Relaxed structures: I-42d AgInTe2(001) on Ibam SiS2(010)

4 cells of AgInTe2(001) on 5 of SiS2(010), with [100] along [10-2]; the film is strained by −4.0% and −4.9% in the plane and +6.5% along its normal. The learned potential PET-MAD placed the film on the substrate, for up to three pairs of terminations. DFT then relaxed up to 6 Å on each side of the interface, with the rest of the substrate held and the rest of the film rigid, and the same atoms of each slab alone.

The interface (28 Ag, 28 In, 80 S, 40 Si and 56 Te atoms), relaxed in r2SCAN+rVV10:
232
Lattice="-11.0491 5.5796 0 -5.5245 -11.1591 0 0 0 57.6" pbc="T T F"
S -8.289 -9.513 6.718
S -11.052 -7.218 6.721
S -5.527 -7.218 6.721
S -13.813 -3.933 6.718
S -8.289 -3.933 6.718
S -2.764 -3.933 6.718
S -11.052 -1.639 6.721
S -5.527 -1.639 6.721
S -8.289 1.646 6.718
S -11.052 3.941 6.721
Si -9.671 -8.367 7.871
Si -6.908 -8.366 7.872
Si -4.146 -8.367 7.871
Si -12.433 -2.786 7.872
Si -9.671 -2.788 7.871
Si -6.908 -2.786 7.872
Si -4.146 -2.788 7.871
Si -1.384 -2.786 7.872
Si -9.671 2.792 7.871
Si -6.908 2.793 7.872
S -5.527 -9.528 9.008
S -8.29 -7.212 9.013
S -11.052 -3.949 9.008
S -5.527 -3.949 9.008
S -13.814 -1.632 9.013
S -8.29 -1.632 9.013
S -2.765 -1.632 9.013
S -11.051 1.631 9.008
S -5.527 1.631 9.008
S -8.29 3.947 9.013
S -11.049 -6.747 11.582
S -5.524 -6.747 11.582
S -13.811 -4.412 11.582
S -8.287 -4.412 11.582
S -2.762 -4.412 11.582
S -11.049 -1.167 11.582
S -5.524 -1.167 11.582
S -8.287 1.167 11.582
S -2.762 1.167 11.582
S -11.049 4.412 11.582
Si -15.193 -5.579 12.71
Si -12.43 -5.579 12.71
Si -9.668 -5.58 12.71
Si -6.906 -5.579 12.71
Si -4.143 -5.58 12.71
Si -12.43 0 12.71
Si -9.668 0 12.71
Si -6.906 0 12.71
Si -4.143 0 12.71
Si -1.381 0 12.71
S -5.525 -9.992 13.838
S -13.811 -6.747 13.838
S -8.287 -6.747 13.838
S -11.049 -4.412 13.838
S -5.525 -4.412 13.838
S -13.811 -1.167 13.838
S -8.287 -1.167 13.838
S -2.762 -1.167 13.838
S -11.049 1.167 13.838
S -5.524 1.167 13.838
S -8.287 -9.537 16.328
S -11.049 -7.202 16.328
S -5.525 -7.202 16.328
S -13.811 -3.957 16.328
S -8.287 -3.957 16.328
S -2.762 -3.957 16.328
S -11.049 -1.623 16.328
S -5.524 -1.622 16.328
S -8.287 1.623 16.328
S -11.049 3.957 16.328
Si -9.668 -8.369 17.457
Si -6.906 -8.369 17.457
Si -4.143 -8.369 17.457
Si -12.43 -2.79 17.457
Si -9.668 -2.79 17.457
Si -6.906 -2.79 17.457
Si -4.143 -2.79 17.457
Si -1.381 -2.79 17.457
Si -9.668 2.79 17.457
Si -6.906 2.79 17.457
S -5.524 -9.537 18.585
S -8.287 -7.202 18.585
S -11.049 -3.957 18.585
S -5.524 -3.957 18.585
S -13.811 -1.623 18.585
S -8.287 -1.623 18.585
S -2.762 -1.622 18.585
S -11.049 1.623 18.585
S -5.524 1.622 18.585
S -8.287 3.957 18.585
S -11.058 -6.723 21.135
S -5.509 -6.73 21.104
S -8.294 -4.403 21.088
S -2.705 -4.431 21.123
S -5.536 -1.139 21.134
S -2.736 1.161 21.147
S -13.806 -4.381 21.186
S -11.028 -1.195 21.212
S -8.313 1.166 21.201
S -11.007 4.421 21.164
Si -9.656 -5.566 22.25
Si -4.136 -5.552 22.235
Si -6.895 -5.548 22.217
Si -15.174 -5.564 22.322
Si -12.41 -5.55 22.3
Si -12.425 -0.021 22.316
Si -6.901 0.011 22.305
Si -4.13 -0.001 22.266
Si -1.366 -0.016 22.288
Si -9.662 -0.019 22.357
S -5.52 -4.35 23.32
S -8.255 -6.709 23.38
S -11.004 -4.428 23.442
S -2.761 -1.186 23.392
S -13.858 -1.127 23.44
S -5.498 1.17 23.417
S -5.533 -10.034 23.477
S -13.777 -6.695 23.467
S -8.249 -1.141 23.493
S -11.062 1.102 23.511
Te -9.678 2.971 26.643
Te -6.911 -5.44 26.653
Te -12.475 -2.459 26.686
Te -4.214 0.352 26.736
Ag -13.738 -3.899 28.539
Ag -10.971 1.617 28.531
Ag -8.221 -6.741 28.566
Ag -5.465 -1.102 28.579
In -5.512 -5.408 28.895
In -11.027 -2.614 28.898
In -2.747 0.18 28.932
In -8.274 2.97 28.885
Te -4.252 -7.522 30.188
Te -9.774 -4.738 30.176
Te -1.48 -1.955 30.177
Te -7.029 0.856 30.191
Te -14.022 -5.847 30.408
Te -5.732 -3.067 30.424
Te -11.267 -0.284 30.437
Te -8.499 -8.648 30.468
In -6.277 -8.036 32.042
In -11.811 -5.25 32.03
Ag -7.896 -3.903 32.006
In -3.517 -2.459 32.031
Ag -13.428 -1.116 32.016
In -9.057 0.329 32.039
Ag -5.151 1.669 32.016
Ag -10.652 4.469 32.005
Te -5.676 -10.166 33.705
Te -11.2 -7.376 33.705
Te -7.01 -5.916 33.704
Te -2.913 -4.586 33.705
Te -12.534 -3.126 33.704
Te -8.438 -1.796 33.705
Te -4.247 -0.337 33.704
Te -9.772 2.453 33.704
In -9.103 -6.651 35.405
Ag -4.959 -5.254 35.401
In -14.627 -3.861 35.405
Ag -10.484 -2.464 35.401
In -6.341 -1.072 35.405
Ag -2.197 0.326 35.401
In -11.865 1.718 35.405
Ag -7.721 3.115 35.401
Te -8.375 -8.767 37.081
Te -4.304 -7.322 37.08
Te -13.9 -5.977 37.081
Te -9.829 -4.533 37.08
Te -5.613 -3.187 37.081
Te -1.542 -1.743 37.08
Te -11.137 -0.397 37.081
Te -7.067 1.047 37.08
Ag -6.339 -8.038 38.784
Ag -11.864 -5.248 38.784
In -7.723 -3.855 38.778
Ag -3.577 -2.458 38.784
In -13.248 -1.065 38.778
Ag -9.101 0.332 38.784
In -4.961 1.725 38.778
In -10.486 4.515 38.778
Te -5.628 -10.101 40.459
Te -11.153 -7.311 40.459
Te -7.057 -5.981 40.459
Te -2.866 -4.521 40.459
Te -12.581 -3.191 40.459
Te -8.391 -1.731 40.459
Te -4.295 -0.402 40.459
Te -9.819 2.388 40.459
Ag -9.103 -6.649 42.156
In -4.96 -5.256 42.16
Ag -14.627 -3.859 42.156
In -10.484 -2.467 42.16
Ag -6.34 -1.069 42.156
In -2.197 0.323 42.16
Ag -11.865 1.721 42.156
In -7.722 3.113 42.16
Te -8.448 -8.717 43.834
Te -4.232 -7.372 43.836
Te -13.973 -5.928 43.834
Te -9.756 -4.582 43.836
Te -5.686 -3.138 43.834
Te -1.469 -1.792 43.836
Te -11.21 -0.348 43.834
Te -6.994 0.997 43.836
In -6.334 -7.999 45.519
In -11.858 -5.21 45.519
Ag -7.664 -4.089 45.55
In -3.572 -2.42 45.519
Ag -13.188 -1.299 45.55
In -9.096 0.37 45.519
Ag -4.902 1.491 45.55
Ag -10.426 4.28 45.55
Te -5.752 -10.253 47.092
Te -11.276 -7.464 47.092
Te -2.989 -4.674 47.092
Te -8.514 -1.884 47.092
Te -6.835 -5.962 47.374
Te -12.36 -3.172 47.374
Te -4.073 -0.382 47.374
Te -9.597 2.407 47.374
In -8.961 -7.232 48.628
In -14.486 -4.443 48.628
In -6.199 -1.653 48.628
In -11.723 1.137 48.628
Ag -7.64 -9.935 49
Ag -13.164 -7.145 49
Ag -4.878 -4.355 49
Ag -10.402 -1.565 49
Te -9.018 -8.647 50.87
Te -14.542 -5.857 50.87
Te -6.255 -3.067 50.87
Te -11.78 -0.277 50.87

The strained slab of I-42d AgInTe2(001) alone (28 Ag, 28 In and 56 Te atoms), relaxed in r2SCAN+rVV10:
112
Lattice="-11.0491 5.5796 0 -5.5245 -11.1591 0 0 0 38.4" pbc="T T F"
Te -6.986 -5.267 7.149
Te -12.43 -2.54 7.115
Te -4.14 0.244 7.114
Te -9.75 3.101 7.148
Ag -8.196 -6.751 8.992
Ag -13.737 -3.879 9.006
Ag -5.447 -1.095 9.004
Ag -10.954 1.608 8.986
In -10.995 -2.641 9.329
In -2.707 0.148 9.33
In -8.291 3.018 9.349
In -5.529 -5.349 9.351
Te -4.262 -7.481 10.611
Te -9.771 -4.768 10.625
Te -1.483 -1.979 10.625
Te -7.023 0.887 10.609
Te -8.483 -8.678 10.868
Te -14.039 -5.811 10.885
Te -5.752 -3.02 10.888
Te -11.245 -0.309 10.87
Ag -13.427 -1.108 12.448
Ag -5.14 1.681 12.447
In -6.282 -8.032 12.472
In -11.809 -5.241 12.478
Ag -7.912 -3.904 12.451
In -3.52 -2.45 12.478
In -9.042 0.338 12.472
Ag -10.673 4.466 12.451
Te -5.665 -10.155 14.144
Te -11.19 -7.365 14.144
Te -6.999 -5.906 14.144
Te -2.903 -4.575 14.144
Te -12.523 -3.116 14.144
Te -8.427 -1.786 14.144
Te -4.237 -0.326 14.144
Te -9.761 2.464 14.144
In -9.092 -6.641 15.844
Ag -4.949 -5.243 15.841
In -14.617 -3.851 15.844
Ag -10.473 -2.454 15.841
In -6.33 -1.061 15.844
Ag -2.186 0.336 15.841
In -11.854 1.729 15.844
Ag -7.711 3.126 15.841
Te -8.364 -8.756 17.52
Te -4.294 -7.312 17.519
Te -13.889 -5.966 17.52
Te -9.818 -4.522 17.519
Te -5.602 -3.177 17.52
Te -1.532 -1.732 17.519
Te -11.127 -0.387 17.52
Te -7.056 1.057 17.519
Ag -6.329 -8.027 19.223
Ag -11.853 -5.237 19.223
In -7.713 -3.844 19.217
Ag -3.566 -2.447 19.223
In -13.237 -1.054 19.217
Ag -9.091 0.342 19.223
In -4.95 1.735 19.217
In -10.475 4.525 19.217
Te -5.618 -10.09 20.898
Te -11.142 -7.301 20.898
Te -7.046 -5.97 20.899
Te -2.856 -4.511 20.898
Te -12.571 -3.181 20.899
Te -8.38 -1.721 20.898
Te -4.284 -0.391 20.899
Te -9.808 2.399 20.899
Ag -9.092 -6.638 22.595
In -4.949 -5.246 22.599
Ag -14.616 -3.848 22.595
In -10.473 -2.456 22.599
Ag -6.33 -1.059 22.595
In -2.187 0.334 22.599
Ag -11.854 1.731 22.595
In -7.711 3.124 22.599
Te -8.437 -8.707 24.274
Te -4.221 -7.361 24.275
Te -13.962 -5.917 24.274
Te -9.745 -4.572 24.275
Te -5.675 -3.127 24.274
Te -1.459 -1.782 24.275
Te -11.2 -0.337 24.274
Te -6.983 1.008 24.275
In -6.323 -7.989 25.958
In -11.848 -5.199 25.958
Ag -7.653 -4.078 25.989
In -3.561 -2.409 25.958
Ag -13.178 -1.288 25.989
In -9.085 0.38 25.958
Ag -4.891 1.501 25.989
Ag -10.415 4.291 25.989
Te -5.741 -10.243 27.532
Te -11.265 -7.453 27.532
Te -2.979 -4.663 27.532
Te -8.503 -1.873 27.532
Te -6.824 -5.951 27.813
Te -12.349 -3.162 27.813
Te -4.062 -0.372 27.813
Te -9.587 2.418 27.813
In -8.95 -7.222 29.067
In -14.475 -4.432 29.067
In -6.188 -1.642 29.067
In -11.713 1.147 29.067
Ag -7.629 -9.924 29.439
Ag -13.154 -7.134 29.439
Ag -4.867 -4.345 29.439
Ag -10.391 -1.555 29.439
Te -9.007 -8.636 31.31
Te -14.531 -5.846 31.31
Te -6.245 -3.056 31.31
Te -11.769 -0.267 31.31
